Relaxed structures: F-43m AlP(100) on Fm-3m HoN(100)

4 cells of AlP(100) on 5 of HoN(100), with [01-1] along [01-3]; the film is strained by −0.9% and −0.9% in the plane and +0.9% along its normal. The learned potential PET-MAD placed the film on the substrate, for up to three pairs of terminations. DFT then relaxed up to 6 Å on each side of the interface, with the rest of the substrate held and the rest of the film rigid, and the same atoms of each slab alone.

The interface (28 Al, 50 Ho, 50 N and 28 P atoms), relaxed in r2SCAN+rVV10:
156
Lattice="3.4255 6.8509 0 -6.8509 3.4255 0 0 0 56" pbc="T T F"
Ho -1.713 1.711 7.343
Ho -5.138 5.136 7.343
Ho -1.713 5.136 7.343
Ho 1.713 5.136 7.343
Ho -1.713 8.562 7.343
N -3.43 3.423 7.385
N -0.004 3.423 7.385
N -3.43 6.848 7.385
N -0.004 6.848 7.385
N 3.421 6.848 7.385
N -1.717 1.713 9.719
Ho -6.849 3.425 9.738
Ho -3.423 3.425 9.738
Ho 0.002 3.425 9.738
N -5.142 5.138 9.719
N -1.717 5.138 9.719
N 1.709 5.138 9.719
Ho -3.423 6.851 9.738
Ho 0.002 6.851 9.738
N -1.717 8.563 9.719
N 0 0 12.207
Ho -1.713 1.713 12.207
N -3.425 3.425 12.207
N 0 3.425 12.207
Ho -5.138 5.138 12.207
Ho -1.713 5.138 12.207
Ho 1.713 5.138 12.207
N -3.425 6.851 12.207
N 0 6.851 12.207
Ho -1.713 8.564 12.207
Ho 0 0 14.629
N -1.713 1.713 14.629
Ho -3.425 3.425 14.629
Ho 0 3.425 14.629
N -5.138 5.138 14.629
N -1.713 5.138 14.629
N 1.713 5.138 14.629
Ho -3.425 6.851 14.629
Ho 0 6.851 14.629
N -1.713 8.564 14.629
N 0 0 17.051
Ho -1.713 1.713 17.051
N -3.425 3.425 17.051
N 0 3.425 17.051
Ho -5.138 5.138 17.051
Ho -1.713 5.138 17.051
Ho 1.713 5.138 17.051
N -3.425 6.851 17.051
N 0 6.851 17.051
Ho -1.713 8.564 17.051
Ho 0 0 19.473
N -1.713 1.713 19.473
Ho -3.425 3.425 19.473
Ho 0 3.425 19.473
N -5.138 5.138 19.473
N -1.713 5.138 19.473
N 1.713 5.138 19.473
Ho -3.425 6.851 19.473
Ho 0 6.851 19.473
N -1.713 8.564 19.473
N 0 0 21.895
Ho -1.713 1.713 21.895
N -3.425 3.425 21.895
N 0 3.425 21.895
Ho -5.138 5.138 21.895
Ho -1.713 5.138 21.895
Ho 1.713 5.138 21.895
N -3.425 6.851 21.895
N 0 6.851 21.895
Ho -1.713 8.564 21.895
Ho 0 0 24.317
N -1.713 1.713 24.317
Ho -3.425 3.425 24.317
Ho 0 3.425 24.317
N -5.138 5.138 24.317
N -1.713 5.138 24.317
N 1.713 5.138 24.317
Ho -3.425 6.851 24.317
Ho 0 6.851 24.317
N -1.713 8.564 24.317
Ho -1.725 1.738 26.715
Ho -5.124 5.114 26.717
Ho 1.714 5.137 26.729
N -3.425 3.429 26.792
N -0.039 3.452 26.75
Ho -1.711 5.157 26.755
N -0.039 6.841 26.759
N -3.39 6.863 26.764
Ho -1.718 8.547 26.761
N -3.391 10.25 26.755
N -1.675 1.632 28.939
N -5.19 5.221 28.939
N 1.703 5.138 29
Ho -0.033 0.075 29.122
Ho 0.029 3.346 29.112
Ho -3.423 3.429 29.206
Ho 0.127 6.841 29.168
Ho -3.564 6.869 29.193
N -1.777 5.147 29.31
N -1.647 8.569 29.3
Al -1.629 5.036 31.178
Al -1.742 8.67 31.183
P -4.999 4.096 31.841
P -1.73 2.802 31.867
P -0.051 6.495 32.038
P -3.498 7.432 32.04
Al 0.065 1.77 33.164
Al 1.693 5.255 33.29
Al -3.388 3.452 33.424
Al -1.785 6.927 33.604
P 0.847 3.493 34.656
P 2.601 6.959 34.664
P -2.602 5.154 34.865
P -0.839 8.649 34.867
Al -0.826 4.323 36.145
Al -4.325 6.088 36.145
Al 0.902 7.757 36.147
Al -2.592 9.519 36.148
P -1.71 2.639 37.531
P -5.135 4.352 37.531
P 0.003 6.065 37.531
P -3.423 7.778 37.531
Al 0.003 1.783 38.909
Al -3.423 3.496 38.909
Al 1.716 5.209 38.909
Al -1.71 6.921 38.909
P 0.859 3.496 40.286
P -2.566 5.209 40.286
P 2.572 6.921 40.286
P -0.854 8.634 40.286
Al -0.854 4.352 41.664
Al -4.279 6.065 41.664
Al 0.859 7.778 41.664
Al -2.566 9.49 41.664
P -1.71 2.639 43.042
P -5.135 4.352 43.042
P 0.003 6.065 43.042
P -3.423 7.778 43.042
Al 0.005 1.789 44.428
Al -3.421 3.499 44.408
Al 1.717 5.212 44.408
Al -1.708 6.927 44.428
P 0.87 3.514 45.792
P -2.57 5.196 45.789
P 2.568 6.909 45.789
P -0.842 8.652 45.792
Al -0.85 4.354 47.192
Al -4.274 6.068 47.194
Al 0.864 7.781 47.194
Al -2.563 9.493 47.192
P -1.474 2.529 48.615
Al -3.424 3.498 48.611
P -5.369 4.474 48.613
Al 1.715 5.211 48.611
P -0.231 6.187 48.613
P -3.187 7.667 48.615

The strained slab of F-43m AlP(100) alone (28 Al and 28 P atoms), relaxed in r2SCAN+rVV10:
56
Lattice="3.4255 6.8509 0 -6.8509 3.4255 0 0 0 30.24" pbc="T T F"
Al -0.865 4.356 6.71
Al -2.578 9.495 6.713
P -1.847 2.395 6.758
P -5.023 4.606 6.757
P 0.115 6.319 6.757
P -3.56 7.533 6.758
Al -0.009 1.789 8.199
Al -3.434 3.502 8.2
Al 1.704 5.215 8.2
Al -1.722 6.926 8.199
P 0.837 3.506 9.604
P -2.568 5.21 9.605
P 2.57 6.922 9.605
P -0.875 8.645 9.603
Al -0.866 4.357 10.992
Al -4.291 6.07 10.978
Al 0.847 7.783 10.978
Al -2.578 9.495 10.992
P -1.723 2.644 12.366
P -5.148 4.357 12.366
P -0.01 6.07 12.366
P -3.436 7.783 12.366
Al -0.01 1.788 13.743
Al -3.436 3.501 13.743
Al 1.703 5.213 13.743
Al -1.723 6.926 13.743
P 0.846 3.501 15.121
P -2.579 5.213 15.121
P 2.559 6.926 15.121
P -0.867 8.639 15.121
Al -0.867 4.357 16.499
Al -4.292 6.07 16.499
Al 0.846 7.783 16.499
Al -2.579 9.495 16.499
P -1.723 2.644 17.876
P -5.148 4.357 17.876
P -0.01 6.07 17.876
P -3.436 7.783 17.876
Al -3.434 3.504 19.242
Al 1.704 5.216 19.242
Al -0.008 1.794 19.263
Al -1.721 6.932 19.263
P 0.858 3.519 20.627
P -2.583 5.201 20.624
P 2.555 6.914 20.624
P -0.855 8.657 20.627
Al -0.863 4.359 22.026
Al -4.287 6.073 22.029
Al 0.851 7.786 22.029
Al -2.576 9.498 22.026
P -1.487 2.534 23.45
Al -3.437 3.503 23.445
P -5.382 4.479 23.447
Al 1.702 5.216 23.445
P -0.244 6.192 23.447
P -3.2 7.672 23.45

The interface (28 Al, 50 Ho, 50 N and 28 P atoms), relaxed in r2SCAN+rVV10:
156
Lattice="3.4255 6.8509 0 -6.8509 3.4255 0 0 0 57.6" pbc="T T F"
Ho -1.713 1.711 6.713
Ho -5.138 5.136 6.713
Ho -1.713 5.136 6.713
Ho 1.713 5.136 6.713
Ho -1.713 8.562 6.713
N -3.43 3.423 6.755
N -0.004 3.423 6.755
N -3.43 6.848 6.755
N -0.004 6.848 6.755
N 3.421 6.848 6.755
N -1.717 1.713 9.089
Ho -6.849 3.425 9.108
Ho -3.423 3.425 9.108
Ho 0.002 3.425 9.108
N -5.142 5.138 9.089
N -1.717 5.138 9.089
N 1.709 5.138 9.089
Ho -3.423 6.851 9.108
Ho 0.002 6.851 9.108
N -1.717 8.563 9.089
N 0 0 11.576
Ho -1.713 1.713 11.576
N -3.425 3.425 11.576
N 0 3.425 11.576
Ho -5.138 5.138 11.576
Ho -1.713 5.138 11.576
Ho 1.713 5.138 11.576
N -3.425 6.851 11.576
N 0 6.851 11.576
Ho -1.713 8.564 11.576
Ho 0 0 13.999
N -1.713 1.713 13.999
Ho -3.425 3.425 13.999
Ho 0 3.425 13.999
N -5.138 5.138 13.999
N -1.713 5.138 13.999
N 1.713 5.138 13.999
Ho -3.425 6.851 13.999
Ho 0 6.851 13.999
N -1.713 8.564 13.999
N 0 0 16.421
Ho -1.713 1.713 16.421
N -3.425 3.425 16.421
N 0 3.425 16.421
Ho -5.138 5.138 16.421
Ho -1.713 5.138 16.421
Ho 1.713 5.138 16.421
N -3.425 6.851 16.421
N 0 6.851 16.421
Ho -1.713 8.564 16.421
Ho 0 0 18.843
N -1.713 1.713 18.843
Ho -3.425 3.425 18.843
Ho 0 3.425 18.843
N -5.138 5.138 18.843
N -1.713 5.138 18.843
N 1.713 5.138 18.843
Ho -3.425 6.851 18.843
Ho 0 6.851 18.843
N -1.713 8.564 18.843
N 0 0 21.265
Ho -1.713 1.713 21.265
N -3.425 3.425 21.265
N 0 3.425 21.265
Ho -5.138 5.138 21.265
Ho -1.713 5.138 21.265
Ho 1.713 5.138 21.265
N -3.425 6.851 21.265
N 0 6.851 21.265
Ho -1.713 8.564 21.265
Ho 0 0 23.687
N -1.713 1.713 23.687
Ho -3.425 3.425 23.687
Ho 0 3.425 23.687
N -5.138 5.138 23.687
N -1.713 5.138 23.687
N 1.713 5.138 23.687
Ho -3.425 6.851 23.687
Ho 0 6.851 23.687
N -1.713 8.564 23.687
N -0.01 0.01 26.101
Ho -1.703 1.732 26.112
N -3.42 3.449 26.128
N -0.019 3.442 26.145
Ho -5.147 5.136 26.092
Ho -1.715 5.145 26.115
Ho 1.686 5.149 26.107
N -0.018 6.838 26.145
N -3.406 6.864 26.127
Ho -1.727 8.563 26.099
N -5.078 5.207 28.327
N -1.792 1.744 28.386
N 1.717 5.149 28.43
N -1.716 8.619 28.406
Ho -3.494 3.406 28.486
N -1.705 5.166 28.52
Ho 3.404 6.817 28.507
Ho -3.492 6.925 28.486
Ho 0.043 6.928 28.515
Ho 0.055 3.34 28.571
P -1.803 5.287 30.264
P 0.425 1.465 30.841
Al -0.454 5.358 32.219
Al -2.72 6.504 32.194
Al -1.173 1.611 32.413
Al -5.351 3.77 32.426
P 0.913 6.882 33.434
P -2.483 8.586 33.391
P -0.763 3.518 33.633
P -4.108 5.262 33.638
Al 2.664 6.043 34.832
Al -0.76 7.806 34.85
Al 0.977 2.661 34.957
Al -2.454 4.359 35.013
P 0.093 0.904 36.275
P -3.339 2.621 36.314
P 1.828 4.387 36.302
P -1.588 6.117 36.306
Al -1.608 1.794 37.684
Al -5.033 3.507 37.684
Al 0.105 5.22 37.684
Al -3.32 6.932 37.684
P -0.751 3.507 39.062
P -4.177 5.22 39.062
P 0.962 6.932 39.062
P -2.464 8.645 39.062
Al 0.962 2.65 40.44
Al -2.464 4.363 40.44
Al 2.674 6.076 40.44
Al -0.751 7.789 40.44
P 0.105 0.938 41.817
P -3.32 2.65 41.817
P 1.818 4.363 41.817
P -1.608 6.076 41.817
Al -1.608 1.794 43.195
Al -5.033 3.507 43.195
Al 0.105 5.22 43.195
Al -3.32 6.932 43.195
P -0.751 3.506 44.549
P -2.464 8.644 44.549
P -4.179 5.222 44.584
P 0.959 6.935 44.584
Al 0.935 2.667 45.942
Al -2.437 4.354 45.933
Al 2.701 6.066 45.933
Al -0.778 7.805 45.942
P 0.105 0.936 47.328
P -3.32 2.659 47.328
P 1.818 4.372 47.328
P -1.608 6.074 47.328
Al -1.821 1.372 48.614
Al -4.814 3.946 48.62
Al 0.324 5.658 48.62
Al -3.533 6.51 48.614
P -4.221 5.254 50.315
P 0.917 6.967 50.315

The strained slab of F-43m AlP(100) alone (28 Al and 28 P atoms), relaxed in r2SCAN+rVV10:
56
Lattice="3.4255 6.8509 0 -6.8509 3.4255 0 0 0 33.6" pbc="T T F"
P -0.092 1.391 6.903
P -1.805 6.528 6.906
Al -1.37 2.041 8.58
Al -5.656 4.184 8.579
Al -0.519 5.896 8.583
Al -3.083 7.179 8.583
P -0.945 3.967 9.886
P -4.372 5.681 9.885
P 0.767 7.396 9.884
P -2.656 9.108 9.885
Al 0.777 3.13 11.284
Al -2.667 4.808 11.283
Al 2.471 6.52 11.282
Al -0.936 8.268 11.284
P -0.089 1.4 12.654
P -3.514 3.113 12.673
P 1.625 4.826 12.673
P -1.802 6.538 12.656
Al -1.801 2.257 14.045
Al -5.227 3.969 14.045
Al -0.089 5.682 14.045
Al -3.514 7.395 14.045
P -0.945 3.969 15.423
P -4.37 5.682 15.423
P 0.768 7.395 15.423
P -2.658 9.108 15.423
Al 0.768 3.113 16.8
Al -2.658 4.826 16.8
Al 2.481 6.538 16.8
Al -0.945 8.251 16.8
P -0.089 1.4 18.178
P -3.514 3.113 18.178
P 1.624 4.826 18.178
P -1.801 6.538 18.178
Al -1.801 2.257 19.556
Al -5.227 3.969 19.556
Al -0.089 5.682 19.556
Al -3.514 7.395 19.556
P -0.945 3.969 20.91
P -4.373 5.684 20.945
P 0.765 7.397 20.945
P -2.657 9.107 20.91
Al 0.742 3.129 22.303
Al -2.631 4.816 22.294
Al 2.507 6.529 22.294
Al -0.971 8.267 22.303
P -0.089 1.399 23.689
P -3.514 3.122 23.689
P 1.624 4.834 23.689
P -1.801 6.537 23.689
Al -2.014 1.834 24.975
Al -5.008 4.408 24.981
Al 0.13 6.121 24.981
Al -3.727 6.972 24.975
P -4.415 5.717 26.676
P 0.723 7.43 26.676
